Relaxed structures: Fm-3m LaS(100) on Fm-3m HoAs(100)

1 cell of LaS(100) on 1 of HoAs(100), with [01-1] along [011]; the film is strained by −1.7% and −1.7% in the plane and +0.8% along its normal. The learned potential PET-MAD placed the film on the substrate, for up to three pairs of terminations. DFT then relaxed up to 6 Å on each side of the interface, with the rest of the substrate held and the rest of the film rigid, and the same atoms of each slab alone.

The interface (4 As, 4 Ho, 4 La and 4 S atoms), relaxed in r2SCAN+rVV10:
16
Lattice="4.0753 0 0 0 4.0753 0 0 0 34.56" pbc="T T F"
As 4.074 0.005 6.931
Ho 2.035 2.044 7.074
Ho 4.075 0.004 9.877
As 2.035 2.042 9.906
As 4.074 0.003 12.775
Ho 2.037 2.041 12.759
Ho 4.075 0.002 15.629
As 2.037 2.04 15.649
S 0 0.001 18.529
La 2.038 2.038 18.616
S 2.038 2.037 21.537
La 0.001 4.074 21.584
La 2.039 2.036 24.467
S 0 4.074 24.46
La 0 0 27.286
S 2.039 2.038 27.54

The strained slab of Fm-3m LaS(100) alone (4 La and 4 S atoms), relaxed in r2SCAN+rVV10:
8
Lattice="4.0753 0 0 0 4.0753 0 0 0 22.4" pbc="T T F"
S 0.005 4.068 6.679
La 2.043 2.03 6.958
S 2.043 2.028 9.761
La 0.005 4.066 9.751
La 2.044 2.027 12.669
S 0.005 4.065 12.663
La 0.005 4.066 15.488
S 2.044 2.029 15.742
